Relaxed structures: I-42m Ag2BaGeS4(001) on Pmn21 Ag3PS4(100)

1 cell of Ag2BaGeS4(001) on 1 of Ag3PS4(100), with [010] along [001]; the film is strained by +0.6% and −4.8% in the plane and +3.3% along its normal. The learned potential PET-MAD placed the film on the substrate, for up to three pairs of terminations. DFT then relaxed up to 6 Å on each side of the interface, with the rest of the substrate held and the rest of the film rigid, and the same atoms of each slab alone.

The interface (30 Ag, 6 Ba, 6 Ge, 6 P and 48 S atoms), relaxed in r2SCAN+rVV10:
96
Lattice="6.4887 0 0 0 6.8547 0 0 0 60.48" pbc="T T F"
S 2.306 4.721 6.739
Ag 2.639 2.482 7.354
S 5.258 5.432 8.072
P 3.236 5.496 8.362
S 2.385 0.536 8.62
Ag 6.286 0.552 9.04
S 2.688 4.559 10.144
Ag 3.548 2.122 10.203
Ag 0.139 4.883 10.313
S 5.987 2.406 10.627
P 0.167 1.339 12.281
S 2.207 1.321 12.281
Ag 3.223 5.852 12.281
S 5.789 6.331 12.281
S 6.021 2.363 13.956
Ag 0.337 4.81 13.967
Ag 3.581 2.045 14.373
S 2.776 4.492 14.384
S 2.545 0.523 16.059
Ag 6.468 1.003 16.059
P 3.411 5.516 16.059
S 5.451 5.534 16.059
Ag 3.581 2.045 17.746
S 2.776 4.492 17.734
S 6.021 2.363 18.163
Ag 0.337 4.81 18.151
P 0.167 1.339 19.838
S 2.207 1.321 19.838
Ag 3.223 5.852 19.838
S 5.789 6.331 19.838
S 6.021 2.363 21.513
Ag 0.337 4.81 21.525
Ag 3.581 2.045 21.93
S 2.776 4.492 21.941
Ag 0.097 0.876 23.515
P 3.41 5.508 23.629
S 5.451 5.477 23.612
S 2.631 0.561 23.694
S 2.737 4.476 25.304
S 6.012 2.309 25.528
Ag 3.46 1.992 25.68
Ag 0.26 4.812 25.739
Ag 3.004 6.221 27.094
P 6.466 1.48 27.369
S 5.658 6.391 27.377
S 1.996 1.526 27.777
Ag 0.762 4.631 28.588
S 5.475 2.691 28.686
Ag 4.79 5.69 30.072
S 2.743 4.424 30.16
S 0.244 0.138 30.715
Ge 1.547 5.548 31.701
Ba 4.642 2.148 31.788
S 0.406 4.071 32.903
S 2.857 6.701 33.058
Ag 4.918 5.405 33.634
Ag 1.586 1.973 33.941
S 6.04 0.71 34.592
S 3.571 3.34 34.634
Ge 4.809 2.004 35.885
Ba 1.566 5.432 35.885
S 3.567 0.698 37.157
S 6.052 3.308 37.158
Ag 1.568 2.007 37.951
Ag 4.813 5.431 37.953
S 2.811 4.131 38.743
S 0.322 6.739 38.746
Ba 4.81 2.005 40.016
Ge 1.564 5.432 40.016
S 0.323 4.125 41.288
S 2.808 6.736 41.289
Ag 1.568 2.004 42.084
Ag 4.812 5.434 42.082
S 6.055 0.704 42.874
S 3.566 3.312 42.877
Ge 4.809 2.004 44.147
Ba 1.566 5.432 44.147
S 3.567 0.698 45.419
S 6.052 3.308 45.42
Ag 1.568 2.007 46.213
Ag 4.813 5.431 46.215
S 2.811 4.131 47.005
S 0.322 6.739 47.008
Ba 4.81 2.005 48.278
Ge 1.564 5.432 48.278
S 0.323 4.111 49.529
S 2.811 6.747 49.53
Ag 4.811 5.429 50.331
Ag 1.57 2 50.488
S 6.015 0.701 51.191
S 3.603 3.31 51.209
Ba 1.558 5.429 52.26
Ge 4.812 1.997 52.556
S 3.521 0.657 53.75
Ag 1.573 1.991 53.725
S 6.111 3.321 53.76

The strained slab of I-42m Ag2BaGeS4(001) alone (12 Ag, 6 Ba, 6 Ge and 24 S atoms), relaxed in r2SCAN+rVV10:
48
Lattice="6.4887 0 0 0 6.8547 0 0 0 38.4" pbc="T T F"
S 2.863 4.094 7.522
S 0.275 6.764 7.528
Ag 4.813 5.428 7.567
Ge 1.568 5.425 8.719
Ba 4.807 1.998 9.007
S 0.36 4.124 10.084
S 2.769 6.725 10.091
Ag 4.811 5.425 10.752
Ag 1.565 1.999 10.973
S 6.051 0.68 11.74
S 3.57 3.313 11.741
Ge 4.809 1.995 13.003
Ba 1.566 5.423 13.003
S 3.567 0.688 14.275
S 6.052 3.299 14.276
Ag 1.568 1.997 15.069
Ag 4.813 5.422 15.071
S 2.811 4.122 15.861
S 0.322 6.729 15.864
Ba 4.81 1.995 17.134
Ge 1.564 5.422 17.134
S 0.323 4.116 18.406
S 2.808 6.726 18.407
Ag 1.568 1.995 19.202
Ag 4.812 5.425 19.2
S 6.055 0.694 19.992
S 3.566 3.302 19.995
Ge 4.809 1.995 21.265
Ba 1.566 5.423 21.265
S 3.567 0.688 22.537
S 6.052 3.299 22.538
Ag 1.568 1.997 23.331
Ag 4.813 5.422 23.333
S 2.811 4.122 24.123
S 0.322 6.729 24.126
Ba 4.81 1.995 25.396
Ge 1.564 5.422 25.396
S 0.323 4.101 26.647
S 2.811 6.737 26.648
Ag 4.81 5.419 27.449
Ag 1.57 1.99 27.606
S 6.015 0.692 28.309
S 3.603 3.3 28.327
Ba 1.558 5.42 29.378
Ge 4.812 1.988 29.674
Ag 1.572 1.982 30.843
S 3.521 0.647 30.868
S 6.111 3.312 30.878
